Relaxed structures from a DFT study of an O vacancy near the interface of amorphous HfO2 on amorphous In2O3

They can include metastable forms and reference structures, such as a clean host or a free molecule. Learned potentials proposed many of the starting structures, and made any amorphous part.

A periodic cell (Hf40In52O157), relaxed in HSE06:
249
Lattice="11 0 0 0 11 0 0 0 26.2338" pbc="T T T"
O 10.788 9.442 0.017
O 10.938 4.359 0.254
Hf 5.444 5.487 0.33
O 9.445 7.151 0.339
Hf 7.658 8.101 0.269
O 5.739 9.437 0.286
O 0.995 0.781 0.542
In 9.712 0.15 0.614
O 3.693 6.354 0.565
O 7.666 0.805 0.688
In 1.617 5.534 0.667
O 2.667 3.548 1.037
In 4.099 8.308 1.124
O 2.513 9.601 1.116
In 0.648 2.735 1.393
In 5.747 0.276 1.467
O 3.764 1.157 1.643
O 6.448 7.087 1.605
O 8.524 9.367 1.714
In 10.569 8.362 1.933
O 9.841 1.773 1.958
In 7.95 2.807 2
O 5.528 4.616 2.105
O 0.96 6.859 2.339
In 2.092 0.069 2.507
O 6.091 2.032 2.585
In 4.182 3.052 2.677
O 0.695 4.346 2.763
O 8.353 4.667 3.045
O 3.873 7.787 3.126
O 0.271 10.002 3.162
In 6.653 5.934 3.329
O 1.252 1.764 3.367
O 5.789 10.24 3.371
In 10.23 5.563 3.557
In 7.687 9.028 3.615
O 9.425 7.585 3.668
In 2.385 6.497 3.847
In 10.204 1.315 4.047
O 8.22 2.003 4.029
O 3.349 4.57 4.143
In 1.469 3.535 4.543
O 6.398 7.676 4.53
In 6.374 1.026 4.599
O 4.363 2.156 4.64
O 2.773 10.529 4.613
In 4.428 9.072 4.667
O 8.005 10.518 4.978
O 10.378 3.214 5.095
O 0.858 5.622 5.143
In 0.898 9.533 5.141
O 6.472 5.051 5.225
In 8.252 3.724 5.253
O 2.338 7.946 5.406
O 9.213 5.582 5.606
O 10.7 0.252 5.784
In 4.798 3.91 5.777
In 9.834 7.54 6.036
In 3.275 0.987 6.141
O 6.749 2.573 6.18
O 5.232 0.083 6.328
O 1.82 2.559 6.382
In 6.249 6.811 6.533
O 4.704 8.356 6.668
In 10.802 4.761 6.823
In 8.903 10.318 6.773
O 4.481 5.636 6.98
O 7.981 8.104 6.998
In 2.947 7.019 7.177
O 4.235 2.637 7.443
In 0.321 1.565 7.487
O 9.891 3.115 7.737
O 1.94 0.016 7.751
In 6.045 1.606 7.844
O 1.694 5.203 7.913
O 10.159 6.507 8.012
In 5.672 9.643 8.034
O 7.429 10.925 8.162
O 10.132 0.043 8.392
In 2.904 3.696 8.595
O 1.752 7.862 8.611
O 7.54 5.234 8.663
In 0.563 9.515 8.8
In 8.293 7.237 9.005
O 6.161 7.876 9.005
O 4.702 0.21 9.086
O 1.515 2.29 9.398
In 8.849 3.671 9.46
In 0.674 6.224 9.489
O 6.612 2.509 9.631
In 2.718 0.554 9.744
O 9.696 8.838 9.661
O 4.103 4.495 10.015
In 8.64 10.875 10.026
In 6.118 4.619 10.055
O 10.562 4.621 10.198
O 1.486 10.119 10.59
O 9.406 1.901 10.657
O 6.674 10.12 10.821
In 5.637 0.997 10.917
O 7.997 7.381 11.131
In 5.77 8.091 11.107
In 0.417 2.951 11.15
O 3.669 7.512 11.202
O 3.671 1.368 11.41
O 7.858 4.304 11.358
O 0.593 7.151 11.357
O 5.812 5.993 11.637
O 1.854 4.589 11.726
In 9.787 8.272 11.769
In 3.764 5.483 11.93
In 2.082 8.601 11.894
O 9.099 10.285 12.024
O 6.859 1.211 12.511
In 8.352 2.65 12.484
In 7.702 5.957 12.691
O 0.976 1.595 12.757
O 10.297 3.705 12.928
In 0.29 5.528 12.851
In 3.034 2.4 13.144
O 4.563 3.763 13.096
O 5.888 8.703 13.161
In 7.254 10.273 13.211
In 10.55 0 13.305
O 9.573 6.804 13.337
O 0.255 9.045 13.254
O 3.173 9.114 13.56
O 9.317 1.55 14.028
O 4.005 6.132 14.132
O 7.257 3.451 14.229
O 1.687 3.845 14.31
O 6.766 6.008 14.537
O 3.673 1.054 14.622
Hf 0.153 2.637 14.632
O 0.83 6.405 14.683
Hf 4.572 8.114 14.701
O 8.796 9.284 14.65
Hf 5.478 4.315 14.798
In 2.296 10.452 14.846
O 6.93 0.326 15.148
O 0.538 0.524 15.144
Hf 10.482 8.009 15.094
Hf 2.485 5.506 15.505
Hf 7.977 2.166 15.645
O 9.708 3.591 15.691
O 1.231 8.818 15.702
O 6.24 8.409 15.811
O 3.67 3.881 15.939
O 3.91 9.755 16.067
Hf 4.958 0.621 16.199
O 9.257 6.496 16.244
O 5.942 2.576 16.287
O 3.382 7.193 16.32
Hf 7.195 6.812 16.43
Hf 8.105 10.021 16.47
O 9.172 0.774 16.602
O 0.92 2.423 16.628
O 5.766 5.343 16.688
O 10.05 9.282 16.895
Hf 9.409 4.713 17.3
Hf 0.12 0.742 17.404
O 1.785 5.052 17.357
Hf 2.28 8.495 17.383
O 8.063 3.203 17.503
O 6.282 10.688 17.472
O 3.681 1.147 17.631
Hf 2.606 3.115 17.632
O 7.832 8.327 17.767
O 1.541 10.384 17.87
Hf 6.265 3.966 17.999
O 0.682 7.458 18.147
O 7.67 5.593 18.256
O 4.428 3.416 18.563
O 10.64 4.416 18.777
Hf 9.918 8.574 18.823
O 8.5 10.318 18.824
O 10.104 1.498 19.046
O 1.52 1.637 18.956
Hf 6.579 9.63 19.111
O 3.183 9.005 19.198
Hf 2.934 0.114 19.371
Hf 1.226 5.791 19.368
O 5.836 7.806 19.418
O 2.151 3.858 19.618
O 3.147 6.255 19.61
O 9.046 7.161 19.931
O 4.976 10.679 19.905
Hf 0.256 2.877 20.121
O 6.151 4.422 20.094
Hf 7.138 6.362 20.24
O 10.505 9.839 20.27
Hf 8.954 0.531 20.43
Hf 4.106 3.608 20.528
O 7.215 1.736 20.617
Hf 4.014 7.653 20.554
O 0.5 7.369 20.67
O 3.673 1.642 20.793
O 7.186 10.177 21.055
O 0.296 4.856 21.167
O 1.938 10.667 21.217
O 9.607 2.396 21.339
O 8.432 5.078 21.303
Hf 5.635 0.71 21.536
O 5.455 6.603 21.531
Hf 7.43 3.442 21.833
Hf 0.839 9.028 21.77
Hf 9.898 6.473 21.853
O 1.117 2.398 21.968
O 3.202 4.636 21.979
O 7.783 7.517 22.031
O 5.378 2.786 22.147
O 2.768 8.002 22.111
O 9.304 0.037 22.378
O 9.996 8.448 22.673
O 4.251 10.866 22.729
Hf 2.482 1.008 22.799
Hf 8.023 9.479 22.892
Hf 1.317 4.376 22.988
O 6.431 4.732 23.2
O 0.64 6.383 23.209
Hf 10.22 1.69 23.268
Hf 6.434 6.754 23.406
O 6.758 0.257 23.519
O 8.204 2.729 23.514
Hf 4.41 4.327 23.637
O 6.106 8.788 23.623
O 0.812 0.499 23.793
O 3.009 2.734 23.829
O 10.738 3.561 23.909
O 9.206 6.192 23.933
O 1.115 8.921 23.893
O 4.524 6.365 24.036
Hf 2.557 7.213 24.086
O 2.48 5.133 24.474
Hf 4.989 10.258 24.542
Hf 10.412 7.774 24.743
O 8.513 8.919 24.808
O 3.12 0.363 24.864
O 9.332 1.05 25.001
O 3.478 8.829 25.039
Hf 7.39 1.69 25.082
In 9.358 4.556 25.208
O 6.805 6.531 25.432
O 4.954 3.828 25.536
Hf 1.667 10.121 25.539
O 5.449 1.058 25.592
O 1.181 7.192 25.682
In 3.541 2.162 25.909
O 7.846 3.484 26.175

A periodic cell (Hf40In52O157), relaxed in HSE06:
249
Lattice="11 0 0 0 11 0 0 0 26.2338" pbc="T T T"
O 7.753 3.655 0.006
O 9.534 7.139 0.284
Hf 7.711 8.082 0.263
O 5.724 9.366 0.33
O 10.971 4.479 0.398
Hf 5.765 5.339 0.363
In 1.869 5.522 0.428
O 4.019 6.268 0.405
O 0.957 0.81 0.59
In 9.745 0.168 0.703
O 7.649 0.88 0.759
O 2.664 3.571 1
O 2.661 9.681 1.084
In 3.998 8.138 1.225
In 5.646 0.245 1.437
In 0.675 2.826 1.456
O 3.707 1.209 1.632
O 6.684 6.92 1.563
O 8.569 9.396 1.648
In 10.912 8.185 1.761
O 1.784 7.113 1.922
O 9.81 1.905 2.005
In 7.838 2.821 2.062
O 5.545 4.55 2.184
In 2.038 0.105 2.494
O 6.027 1.939 2.638
In 4.155 3.028 2.7
O 0.93 4.638 2.889
O 0.287 9.95 2.99
O 8.134 4.663 3.149
O 1.214 1.858 3.35
O 4.37 7.434 3.254
In 7.528 9.334 3.404
O 5.596 10.186 3.358
In 6.327 6.111 3.458
O 10.251 7.297 3.541
In 10.083 5.252 3.561
In 2.357 6.321 3.719
In 10.124 1.471 4.092
O 8.124 2.093 4.127
O 3.392 4.493 4.159
O 7.414 7.613 4.408
In 6.258 1.039 4.631
In 1.492 3.535 4.647
O 2.645 10.47 4.582
O 4.249 2.067 4.661
In 4.226 8.999 4.701
O 10.332 3.443 4.904
O 7.898 10.625 4.939
In 0.681 9.385 4.998
O 2.362 7.881 5.191
In 8.004 3.848 5.271
O 6.199 5.225 5.394
O 1.132 5.528 5.517
In 9.239 7.626 5.512
O 9.13 5.575 5.639
O 10.613 0.339 5.75
In 4.658 3.814 5.826
In 3.165 0.875 6.154
O 6.557 2.652 6.197
O 5.158 0.026 6.304
O 1.744 2.461 6.387
O 4.962 8.197 6.472
In 8.893 10.424 6.736
In 10.618 4.808 6.909
In 2.344 6.627 6.91
O 8.134 8.464 7.146
O 4.026 5.375 7.187
In 5.858 6.446 7.187
O 4.12 2.504 7.499
In 0.296 1.546 7.565
O 9.722 3.045 7.644
In 5.793 9.581 7.838
O 1.926 10.958 7.756
In 5.962 1.571 7.861
O 1.426 4.982 8.121
O 7.416 0.017 8.154
O 9.999 6.38 8.199
O 10.146 0.005 8.401
O 7.194 5.346 8.507
O 1.586 7.706 8.485
In 2.896 3.694 8.644
In 0.559 9.438 8.76
In 8.31 7.31 8.973
O 6.094 7.834 8.953
O 4.739 0.107 9.067
O 1.489 2.217 9.421
In 8.77 3.487 9.451
O 6.653 2.514 9.6
In 0.536 6.134 9.61
In 2.739 0.489 9.704
O 9.717 8.855 9.745
In 8.653 10.807 10.027
O 4.088 4.37 10.124
In 6.087 4.571 10.126
O 10.42 4.473 10.228
O 1.516 10.04 10.541
O 9.375 1.802 10.688
O 6.695 10.041 10.82
In 5.642 0.899 10.881
O 7.964 7.348 11.101
In 5.741 8.068 11.1
In 0.397 2.902 11.16
O 3.647 7.484 11.211
O 7.83 4.276 11.326
O 3.682 1.3 11.388
O 0.553 7.122 11.42
O 1.779 4.611 11.681
O 5.781 5.98 11.666
In 9.747 8.253 11.806
In 3.714 5.467 11.95
In 2.056 8.575 11.902
O 9.06 10.261 12.074
O 6.82 1.187 12.492
In 8.324 2.621 12.488
In 7.678 5.939 12.687
O 0.976 1.571 12.772
O 10.261 3.668 12.946
In 0.253 5.49 12.904
In 3.04 2.344 13.111
O 4.519 3.751 13.111
O 5.863 8.689 13.162
In 7.227 10.256 13.228
O 0.232 9.033 13.276
In 10.519 10.982 13.332
O 9.531 6.779 13.354
O 3.15 9.106 13.562
O 9.294 1.538 14.043
O 3.983 6.121 14.134
O 7.232 3.447 14.211
O 1.655 3.858 14.293
O 6.752 6.003 14.542
O 3.663 1.044 14.622
Hf 0.141 2.625 14.641
O 0.803 6.408 14.705
Hf 4.549 8.107 14.702
O 8.775 9.264 14.683
Hf 5.452 4.316 14.802
In 2.277 10.453 14.841
Hf 10.471 8.012 15.118
O 6.915 0.33 15.151
O 0.519 0.521 15.155
Hf 2.462 5.501 15.508
Hf 7.962 2.178 15.646
O 9.694 3.595 15.69
O 1.22 8.828 15.704
O 6.204 8.408 15.821
O 3.645 3.879 15.944
O 3.888 9.757 16.071
Hf 4.945 0.619 16.202
O 5.924 2.584 16.28
O 9.251 6.507 16.253
O 3.361 7.189 16.316
Hf 7.18 6.825 16.427
Hf 8.102 10.04 16.483
O 9.153 0.798 16.616
O 0.905 2.42 16.634
O 5.746 5.351 16.687
O 10.062 9.339 16.913
Hf 9.398 4.721 17.298
Hf 0.099 0.742 17.423
O 1.754 5.046 17.354
Hf 2.278 8.51 17.374
O 8.045 3.215 17.499
O 6.272 10.703 17.48
O 3.672 1.157 17.634
Hf 2.587 3.119 17.642
O 7.847 8.35 17.753
O 1.533 10.398 17.88
Hf 6.247 3.975 17.997
O 0.672 7.466 18.115
O 7.657 5.604 18.243
O 4.411 3.426 18.565
O 10.62 4.428 18.784
Hf 9.924 8.589 18.823
O 8.493 10.34 18.845
O 1.508 1.653 18.966
O 10.089 1.522 19.069
Hf 6.58 9.657 19.123
O 3.192 9.038 19.173
Hf 1.212 5.802 19.347
Hf 2.932 0.138 19.372
O 5.845 7.827 19.368
O 2.138 3.875 19.624
O 3.134 6.277 19.554
O 9.034 7.18 19.92
O 4.976 10.698 19.924
Hf 0.243 2.897 20.138
O 6.149 4.422 20.085
Hf 7.14 6.368 20.217
O 10.509 9.872 20.256
Hf 8.949 0.557 20.459
Hf 4.105 3.628 20.531
Hf 4.022 7.667 20.49
O 7.216 1.76 20.644
O 0.477 7.389 20.616
O 3.676 1.666 20.799
O 7.188 10.209 21.076
O 0.281 4.863 21.174
O 1.93 10.714 21.217
O 8.429 5.092 21.288
O 9.596 2.427 21.38
O 5.462 6.617 21.456
Hf 5.63 0.734 21.555
Hf 0.837 9.055 21.719
Hf 9.901 6.484 21.832
Hf 7.439 3.464 21.86
O 1.1 2.427 21.988
O 3.189 4.657 21.978
O 7.78 7.531 22.03
O 2.768 8.063 22.018
O 5.374 2.815 22.16
O 9.321 0.065 22.408
O 10 8.464 22.629
Hf 2.475 1.033 22.811
O 4.259 10.902 22.757
Hf 8.035 9.502 22.901
Hf 1.318 4.387 22.989
O 0.71 6.428 23.134
O 6.426 4.773 23.186
Hf 10.208 1.731 23.326
Hf 6.385 6.802 23.359
O 6.781 0.296 23.566
O 8.198 2.768 23.565
Hf 4.42 4.357 23.633
O 6.113 8.831 23.609
O 0.812 0.562 23.842
O 2.99 2.777 23.817
O 4.467 6.418 23.847
O 1.125 8.997 23.821
O 9.314 6.192 23.913
O 10.767 3.595 23.998
Hf 2.568 7.276 23.973
O 2.48 5.165 24.505
Hf 4.986 10.246 24.57
Hf 10.446 7.821 24.679
O 8.552 8.93 24.79
O 3.121 0.409 24.865
O 3.457 8.868 24.954
O 9.323 1.097 25.077
Hf 7.381 1.715 25.118
In 9.404 4.652 25.311
O 6.867 6.553 25.342
O 5.005 3.787 25.494
Hf 1.693 10.139 25.519
O 5.446 1.037 25.628
O 1.225 7.252 25.592
In 3.548 2.191 25.891
O 10.835 9.458 26.216

A periodic cell (Hf80In104O315, charge +2), relaxed in HSE06:
499
Lattice="11 11 0 -11 11 0 0 0 26.2338" pbc="T T T"
O -3.146 14.527 0.009
Hf -3.262 8.107 0.237
Hf 7.686 8.119 0.229
O 5.852 9.44 0.221
O 0.039 4.504 0.318
O -1.473 7.123 0.3
O -5.209 9.475 0.258
Hf 5.433 16.552 0.296
O -1.462 18.144 0.263
In 1.851 5.607 0.45
O -0.051 15.439 0.427
Hf -5.382 16.439 0.373
In 1.748 16.515 0.406
O 3.917 6.384 0.523
O -9.891 11.857 0.524
In 9.884 11.244 0.621
O -3.271 11.664 0.629
O 1.04 11.771 0.614
O 3.716 17.464 0.628
In -1.181 11.155 0.666
O 7.766 11.757 0.707
O 2.719 3.608 1.039
O -8.363 9.563 1.123
O 2.826 9.602 1.117
O 2.598 14.609 1.066
In -6.692 8.348 1.338
In 0.723 2.882 1.441
In 4.355 8.232 1.379
In 5.743 11.295 1.372
In -5.206 11.357 1.39
In 0.646 13.772 1.512
O -4.628 7.2 1.596
O 6.407 7.182 1.612
O -7.167 12.233 1.611
O 3.777 12.225 1.589
In -0.209 19.312 1.638
O 8.685 9.182 1.728
O -2.34 9.268 1.709
O -1.089 1.91 1.921
In -0.233 8.203 1.862
In 7.95 13.81 1.946
O -1.217 12.808 2.011
O 1.477 6.989 2.05
O 5.536 15.657 2.067
In -2.997 14.084 2.158
O -5.425 15.586 2.187
In -8.864 11.15 2.402
O 0.896 17.634 2.361
In 2.125 11.079 2.465
O 6.097 13.027 2.52
In 4.191 14.058 2.635
O -4.779 13.013 2.659
In -6.799 14.053 2.684
O -2.745 16.126 2.722
O 0.262 21.048 2.773
O 0.83 4.52 2.908
O 0.392 9.894 2.967
O -2.761 4.666 3.079
O 5.726 10.123 3.208
O -5.375 10.206 3.249
O 1.242 1.819 3.341
O -6.907 7.641 3.332
O 0.097 14.94 3.271
In -4.478 5.996 3.366
O 4.294 7.439 3.387
In -3.472 9.321 3.39
O 1.397 12.82 3.404
In -0.871 16.703 3.447
In 7.635 9.192 3.47
In -4.577 17.034 3.474
In -0.842 5.369 3.654
In 2.395 6.375 3.75
O -0.942 7.431 3.765
In 2.425 17.465 3.83
O 8.219 12.982 3.943
In -0.791 1.357 4.021
O 3.369 15.508 4.023
In -0.712 12.812 4.111
O 3.369 4.484 4.16
O -2.667 13.496 4.222
O -0.857 18.872 4.304
O -3.774 7.626 4.415
O -8.392 10.523 4.465
O 2.759 10.47 4.523
In 6.339 11.982 4.494
In 1.47 3.501 4.643
O 7.24 7.553 4.579
In -4.782 12.008 4.569
O -6.779 13.023 4.602
O 4.413 13.06 4.578
In 0.686 20.375 4.707
In 4.3 9.016 4.795
In -6.812 9.108 4.845
In 1.567 14.581 4.761
O 7.93 10.587 4.915
O -3.124 10.688 4.899
O -0.685 3.281 5.004
In 0.793 9.52 4.962
In -2.894 3.691 5.168
O 2.243 7.936 5.241
O -4.728 5.111 5.309
O 2.185 19.063 5.315
O -1.703 16.332 5.389
O 1.272 16.599 5.432
O 1.061 5.502 5.469
O -0.264 11.356 5.537
O -4.77 16.109 5.503
O -1.879 5.464 5.615
O 10.639 10.984 5.601
In -2.047 7.498 5.673
In -6.381 14.735 5.813
In -3.04 14.773 5.785
In 4.725 14.767 5.757
O -0.182 14.005 5.915
In -2.102 18.286 5.898
O 5.202 10.764 6.073
In -7.907 11.826 6.13
In 3.371 11.831 6.077
O 6.738 13.471 6.097
O -6 10.75 6.163
O -4.575 13.4 6.175
O 1.676 2.38 6.369
O -0.674 8.907 6.439
O 2.24 13.538 6.45
O -6.394 8.004 6.608
O 4.798 8.081 6.593
In -1.993 10.617 6.62
In 8.856 10.482 6.723
In -0.42 4.724 6.925
In 2.26 6.619 6.894
In 2.48 17.707 6.948
In -5.066 6.394 7.125
O -3.476 7.911 7.139
In -0.407 15.79 7.078
O 4.08 16.292 7.127
O 3.899 5.271 7.162
O 7.988 8.607 7.209
In 5.677 6.375 7.327
In 0.51 12.543 7.304
O 1.95 10.896 7.548
O -6.934 13.414 7.484
O 4.425 13.518 7.49
O -2.028 14.403 7.546
In 0.324 1.55 7.702
O -1.277 2.979 7.736
In -5.291 9.411 7.848
In 5.803 9.543 7.809
O -9.103 10.925 7.798
O -1.212 17.617 7.772
In -5.09 12.443 7.906
In 6.174 12.627 7.881
O -3.606 10.851 8.036
O 1.358 4.936 8.103
O 1.487 16.023 8.057
O -1.117 6.309 8.193
O 7.446 11.036 8.179
O -0.838 11.22 8.306
O 10.155 10.961 8.35
O 1.511 7.679 8.465
In 0.39 9.401 8.534
In 2.974 14.631 8.452
O 1.535 18.646 8.545
In 2.881 3.689 8.62
O -3.828 5.215 8.596
O -3.935 16.394 8.575
O 4.755 11.08 8.914
In 0.543 20.39 8.854
In -2.815 7.211 9.042
O 6.055 7.84 9
O -6.282 11.032 9.041
In -2.755 18.342 9.036
O -5.098 7.754 9.093
O 1.526 13.19 9.286
O 1.488 2.217 9.451
In -2.27 3.573 9.492
In 2.719 11.389 9.539
In -2.367 14.493 9.499
In 0.475 6.145 9.569
O -1.424 8.898 9.616
O -4.481 13.464 9.63
In -8.269 11.464 9.724
O 6.68 13.482 9.694
O -0.531 15.429 9.822
In 0.89 17 9.805
O -1.333 19.869 9.764
In -2.361 10.834 9.973
In 8.669 10.826 10.045
O 4.014 4.426 10.109
O 3.987 15.304 10.114
In -4.993 15.546 10.2
In 5.993 15.513 10.183
O -0.605 4.511 10.289
O 1.443 9.981 10.338
O -9.507 10.047 10.598
O -1.676 12.832 10.647
O -1.622 1.817 10.693
O 6.722 9.996 10.776
O -4.339 10.072 10.839
In 5.665 11.798 10.791
In -5.399 11.9 10.911
In 0.384 13.919 11.039
O -3.068 7.349 11.133
In -5.38 8.046 11.134
In 5.693 8.067 11.124
O -3.058 18.328 11.129
In 0.372 2.918 11.188
O 3.605 7.492 11.193
O 3.513 18.439 11.249
O 3.7 12.08 11.262
O -3.198 15.282 11.32
O -3.218 4.284 11.374
O 0.486 7.147 11.37
O -7.349 12.307 11.39
O 0.461 18.174 11.445
O 1.647 15.796 11.497
O 1.748 4.629 11.711
O -5.287 5.956 11.695
O 5.744 5.982 11.709
In -1.286 8.291 11.752
In 2.002 8.623 11.805
In -1.309 19.265 11.848
In 3.662 5.495 11.979
O -1.962 10.287 12.035
In 3.652 16.439 11.974
In 1.986 19.583 11.998
O 9.043 10.277 12.093
O -4.219 12.222 12.519
O 6.761 12.163 12.468
In -2.685 13.613 12.48
In 8.272 13.605 12.49
In -3.367 5.948 12.71
O 1.132 12.794 12.72
In -3.348 16.936 12.716
O 0.961 1.583 12.771
O -0.765 14.697 12.792
In 0.19 5.518 12.861
In 3.185 13.133 12.949
O -0.764 3.68 12.969
In 0.22 16.53 13.001
O -5.176 8.674 13.146
In -7.974 13.366 13.134
O 4.425 14.726 13.092
O -6.474 14.756 13.099
O 5.843 8.705 13.167
In -3.849 10.262 13.15
O 0.212 9.001 13.25
In 7.209 10.268 13.258
In 10.519 11.023 13.321
O 0.203 20.068 13.316
O -1.506 6.809 13.352
O -1.508 17.784 13.39
O 3.117 9.075 13.502
O -7.848 9.121 13.599
In -0.784 10.769 13.678
O 9.263 12.549 14.041
O -1.676 12.596 14.026
O 3.963 6.118 14.137
O 7.167 14.437 14.207
O -3.751 14.454 14.209
O 3.968 17.12 14.153
O 1.675 3.82 14.302
O 1.488 15.14 14.271
Hf 0.196 13.662 14.52
O -4.301 6.001 14.556
O -2.193 9.36 14.608
O 3.697 11.98 14.578
O -7.317 12.055 14.621
O -4.264 16.999 14.558
Hf 0.123 2.645 14.653
O 0.765 6.345 14.713
Hf -6.449 8.126 14.736
Hf 4.513 8.101 14.699
O 8.74 9.279 14.703
O 0.815 17.569 14.73
In 2.25 10.417 14.769
Hf -5.545 15.306 14.809
Hf 5.391 15.318 14.805
In -8.706 10.487 14.882
Hf -0.541 7.924 15.11
O -4.068 11.331 15.138
O 0.551 11.552 15.096
O 0.515 0.548 15.155
O 6.902 11.347 15.161
Hf -0.528 19.083 15.161
Hf 2.455 5.479 15.512
Hf 2.431 16.561 15.524
Hf -3.005 13.189 15.644
Hf 7.937 13.194 15.649
O -1.336 3.6 15.702
O 1.177 8.821 15.681
O -1.272 14.602 15.652
O -4.714 8.439 15.766
O 6.152 8.387 15.833
O 1.236 19.895 15.755
O 3.658 3.872 15.942
O 3.583 14.887 15.907
O 3.832 9.749 16.062
O -7.065 9.773 16.08
O -1.807 6.465 16.241
Hf -6.027 11.64 16.2
Hf 4.928 11.612 16.2
O 3.324 7.188 16.306
O -5.047 13.592 16.28
O 5.89 13.587 16.291
O -1.74 17.531 16.265
O 3.388 18.23 16.34
Hf -3.847 6.802 16.449
Hf -3.826 17.831 16.434
Hf -2.935 10.01 16.482
Hf 8.098 10.075 16.495
O 0.962 13.458 16.542
O 0.898 2.439 16.648
O -1.808 11.748 16.569
O 9.15 11.821 16.61
O -5.287 5.335 16.695
O -5.248 16.346 16.698
O -1.035 9.155 16.851
O -0.93 20.381 16.919
Hf -1.622 4.704 17.325
Hf 2.263 8.536 17.35
Hf -1.569 15.732 17.27
Hf 0.109 0.746 17.415
O 1.775 5.045 17.366
Hf 0.134 11.834 17.394
O 1.768 16.088 17.383
Hf 2.289 19.531 17.413
O -2.973 3.203 17.518
O -4.713 10.709 17.483
O 6.253 10.694 17.473
O -2.916 14.22 17.483
O -7.311 12.17 17.627
O 3.656 12.159 17.621
Hf 2.587 14.154 17.634
Hf 2.604 3.113 17.651
O 7.847 8.363 17.749
O -3.239 8.326 17.79
O -9.431 10.42 17.893
O 1.467 10.412 17.875
Hf -4.723 14.976 18.001
Hf 6.235 14.971 18.013
O 0.682 7.467 18.127
O -3.321 16.603 18.239
O 0.68 18.496 18.151
O -3.363 5.594 18.262
O -6.567 14.435 18.565
O 4.397 14.438 18.565
O -0.368 4.439 18.792
Hf -1.076 8.577 18.819
O -2.484 10.325 18.807
O 8.488 10.354 18.826
O -0.362 15.442 18.781
Hf -1.083 19.603 18.817
O 1.51 12.696 18.923
O -0.892 1.525 19.047
O 1.529 1.659 18.97
O -0.899 12.54 19.04
Hf -4.41 9.648 19.129
Hf 6.577 9.648 19.113
O -7.803 9.024 19.23
O 3.172 9.037 19.16
Hf 1.234 5.811 19.356
O 5.857 7.813 19.366
Hf -8.046 11.145 19.379
Hf 2.925 11.145 19.359
Hf 1.225 16.819 19.375
O -5.163 7.829 19.459
O 2.157 3.88 19.631
O 3.165 6.259 19.587
O 2.14 14.893 19.649
O 3.163 17.251 19.613
O -1.951 7.163 19.914
O -6.002 10.725 19.9
O 4.963 10.68 19.909
O -1.928 18.168 19.914
Hf 0.265 2.903 20.127
Hf 0.248 13.918 20.137
O -4.836 15.439 20.086
O 6.128 15.443 20.099
Hf -3.859 6.373 20.247
Hf -3.841 17.368 20.218
O -0.479 20.863 20.248
O -0.495 9.868 20.258
Hf -2.022 11.548 20.433
Hf 8.954 11.57 20.43
Hf 4.043 7.673 20.491
Hf -6.88 14.654 20.527
Hf 4.089 14.656 20.534
O 0.494 7.392 20.642
Hf -6.965 7.648 20.556
O -3.756 12.762 20.621
O 7.217 12.768 20.615
O 0.53 18.383 20.675
O -7.312 12.683 20.801
O 3.693 12.679 20.762
O 7.188 10.208 21.049
O -3.785 10.204 21.057
O 0.308 4.877 21.183
O -9.038 10.705 21.215
O 1.938 10.729 21.198
O 0.291 15.883 21.195
O -1.381 2.429 21.337
O -2.571 5.095 21.309
O -2.555 16.093 21.291
O -1.378 13.424 21.355
O 5.49 6.635 21.494
Hf 5.627 11.741 21.518
Hf -5.346 11.751 21.527
O -5.529 6.599 21.573
Hf 0.852 9.071 21.725
Hf 0.861 20.064 21.737
Hf -1.086 6.491 21.841
Hf -1.092 17.491 21.838
Hf -3.534 14.455 21.853
Hf 7.444 14.453 21.85
O 1.122 2.429 21.984
O 3.216 4.678 21.995
O -3.195 7.537 22.024
O 2.785 8.049 22.019
O 1.133 13.454 21.985
O 3.218 15.689 22.031
O -3.186 18.536 22.009
O -5.603 13.821 22.148
O 2.803 19.017 22.102
O 5.372 13.821 22.16
O -1.667 11.071 22.39
O 9.338 11.064 22.365
O -0.98 8.474 22.65
O -0.979 19.479 22.637
O -6.707 10.897 22.724
O 4.27 10.92 22.733
Hf -8.478 12.042 22.791
Hf 2.482 12.031 22.817
Hf -2.95 9.51 22.892
Hf 8.04 9.51 22.87
Hf 1.337 4.401 23
Hf 1.326 15.406 23.007
O -4.53 4.725 23.249
O 0.668 6.418 23.202
O -4.537 15.754 23.205
O 0.671 17.425 23.236
Hf -0.734 1.718 23.261
Hf -0.751 12.728 23.302
Hf -4.506 6.757 23.417
Hf 6.467 6.777 23.381
O -4.192 11.263 23.541
O 6.803 11.26 23.518
O -2.765 13.748 23.538
O 8.231 13.697 23.496
O -4.843 8.785 23.647
O 6.141 8.802 23.598
Hf 4.458 15.324 23.646
Hf -6.548 15.362 23.634
O 1.163 8.994 23.813
O -10.132 11.519 23.788
O 0.833 11.549 23.797
O -7.989 13.789 23.829
O 3.006 13.773 23.85
O 1.163 19.951 23.839
O -1.76 6.222 23.916
O 4.55 6.403 23.939
O -1.751 17.196 23.909
O -0.229 3.589 23.957
Hf 2.626 7.285 23.974
O -0.216 14.605 24
O 4.581 17.356 24.114
Hf 2.617 18.28 24.052
O 2.503 5.193 24.508
Hf -5.943 10.291 24.537
Hf 5.03 10.269 24.529
O 2.472 16.184 24.541
Hf -0.514 7.827 24.685
Hf -0.549 18.812 24.657
O -2.426 8.936 24.805
O 8.546 8.914 24.776
O -7.486 8.893 24.937
O 3.531 8.871 24.895
O -7.817 11.406 24.859
O 3.136 11.377 24.883
O 9.412 12.058 24.996
O -1.578 12.117 25.057
Hf -3.533 12.706 25.131
Hf 7.472 12.663 25.075
In -1.564 4.645 25.271
In -1.599 15.629 25.298
O -4.103 17.514 25.426
O -4.108 6.514 25.456
Hf -9.223 10.11 25.493
O -6.026 14.869 25.54
O 1.302 7.35 25.6
Hf 1.795 10.018 25.577
O -5.508 12.129 25.582
O 5.5 12.093 25.577
O 4.901 14.864 25.581
O 1.231 18.322 25.704
In -7.448 13.21 25.884
In 3.51 13.18 25.906
O -3.076 3.479 26.145
O -0.156 20.525 26.119
O -0.125 9.439 26.224
